Relaxed structures: Al0.0625Ga0.9375As0.375P0.625/In0.0625Al0.9375As0.125P0.875 on GaAs(110)

Each layer is strained to the substrate's lattice, and an alloy is one quasirandom cell.

Bulk In0.0625Al0.9375As0.125P0.875, strained in its (110) plane (15 Al, 2 As, 1 In and 14 P atoms), relaxed in r2SCAN+rVV10:
32
Lattice="7.9917 0 0 0 11.302 0 0 0 7.69" pbc="T T T"
Al 4.001 11.24 0.921
P 1.992 4.265 0.952
P 5.999 4.266 0.953
Al 3.998 5.638 0.961
Al 7.989 5.649 0.954
P 2.091 9.801 0.955
P 5.9 9.804 0.955
In 7.986 11.262 0.961
As 4.003 1.418 2.876
Al 1.969 2.837 2.857
Al 6.021 2.872 2.894
P 4.003 7.065 2.889
P 7.985 7.089 2.876
Al 2.014 8.439 2.902
Al 5.979 8.447 2.896
P 7.984 1.5 2.969
As 2.002 4.289 4.815
P 5.992 4.284 4.815
Al 4.039 5.67 4.806
Al 7.95 5.688 4.813
P 1.988 9.893 4.812
P 6.003 9.893 4.812
Al -0.001 11.299 4.81
Al 3.996 11.253 4.845
P 7.985 1.5 6.646
P 4.003 1.413 6.735
Al 5.983 2.835 6.719
P 4.003 7.065 6.724
P 7.985 7.09 6.736
Al 2.007 8.431 6.71
Al 5.985 8.439 6.717
Al 2.01 2.8 6.755

A superlattice of the two layers (32 Al, 16 As, 30 Ga, 2 In and 48 P atoms), relaxed in r2SCAN:
128
Lattice="7.9917 0 0 0 11.302 0 0 0 30.8059" pbc="T T T"
Ga 3.998 0.054 0.983
Al 7.991 0.051 0.992
P 2 4.258 0.966
As 5.991 4.261 0.95
Ga 0.048 5.669 0.955
Ga 3.947 5.676 0.954
As 1.995 9.905 0.958
As 5.997 9.907 0.957
P 0.017 1.465 2.896
P 3.98 1.46 2.898
Ga 2 2.843 2.891
Ga 5.992 2.792 2.92
P 0.017 7.053 2.888
P 3.98 7.053 2.889
Ga 2 8.445 2.935
Ga 5.992 8.392 2.883
Ga 0.052 0.041 4.801
Ga 3.945 0.038 4.804
P 2 4.236 4.806
P 5.993 4.23 4.797
Ga 0.002 5.585 4.762
Ga 3.995 5.585 4.761
P 1.998 9.933 4.798
As 5.994 9.932 4.791
P 0.015 1.458 6.722
P 3.982 1.454 6.728
Ga 2 2.843 6.739
Ga 5.993 2.799 6.693
As 0.015 7.058 6.724
As 3.981 7.057 6.721
Ga 2 8.52 6.694
Ga 5.992 8.472 6.739
Al 0.002 0.078 8.662
Ga 3.995 0.074 8.676
P 1.999 4.233 8.685
As 5.993 4.236 8.691
Ga 0.054 5.632 8.718
Ga 3.942 5.635 8.715
As 1.994 9.931 8.694
As 5.998 9.929 8.694
P 0.014 1.453 10.588
P 3.982 1.451 10.61
Ga 1.999 2.82 10.599
P 0.016 7.053 10.622
P 3.981 7.059 10.614
Ga 5.994 8.397 10.617
Ga 5.993 2.777 10.658
Ga 1.999 8.447 10.665
Ga 0.048 0.037 12.492
Ga 3.949 0.035 12.518
P 2.005 4.239 12.502
P 5.986 4.236 12.526
Ga 0.002 5.588 12.495
Ga 3.994 5.588 12.477
P 1.999 9.925 12.544
As 5.994 9.924 12.54
P 0.009 1.518 14.349
P 3.986 1.435 14.45
Ga 2.011 2.849 14.435
Ga 5.979 2.831 14.443
Ga 2.011 8.499 14.446
As 3.985 7.019 14.457
As 0.01 7.051 14.468
Ga 5.98 8.454 14.491
Al 3.997 11.254 16.335
P 1.99 4.231 16.39
P 6.001 4.233 16.402
Al 0.001 5.6 16.443
Al 3.995 5.583 16.45
P 2.088 9.825 16.399
P 5.9 9.824 16.406
In 7.987 11.284 16.367
As 4.006 1.407 18.308
Al 1.969 2.81 18.291
Al 6.022 2.854 18.337
P 4.004 7.061 18.334
P 7.984 7.086 18.324
Al 2.013 8.434 18.33
Al 5.978 8.446 18.332
P 7.982 1.486 18.406
As 2.002 4.282 20.24
P 5.992 4.279 20.249
Al 4.039 5.666 20.249
P 1.989 9.884 20.242
Al -0.001 11.287 20.246
Al 7.95 5.683 20.254
P 6.002 9.886 20.251
Al 3.996 11.242 20.277
P 7.986 1.492 22.083
Al 5.983 2.828 22.148
Al 2.008 8.425 22.14
P 4.002 1.408 22.164
Al 2.009 2.795 22.184
P 4.002 7.059 22.165
P 7.986 7.085 22.174
Al 5.984 8.432 22.151
Al 4 11.238 24.043
P 1.991 4.256 24.076
P 6 4.26 24.068
Al 3.997 5.628 24.086
Al 7.99 5.642 24.076
P 2.091 9.799 24.069
P 5.899 9.802 24.072
In 7.986 11.26 24.099
As 4.004 1.416 26.001
Al 1.97 2.833 25.987
Al 6.022 2.869 26.008
P 4.003 7.052 26.012
P 7.985 7.083 25.992
Al 2.015 8.429 26.007
Al 5.977 8.439 26.004
P 7.984 1.498 26.118
P 5.996 4.276 27.923
Al 4.038 5.664 27.939
Al 7.951 5.68 27.926
P 1.989 9.893 27.899
P 6.002 9.893 27.906
As 1.997 4.281 27.951
Al 3.993 11.243 27.967
Al 0.002 11.287 27.959
P 3.995 1.425 29.844
Al 5.996 2.79 29.793
P 0 7.091 29.834
P 3.996 7.097 29.831
Al 1.995 8.442 29.788
Al 5.997 8.445 29.802
P -0.001 1.426 29.864
Al 1.995 2.786 29.888
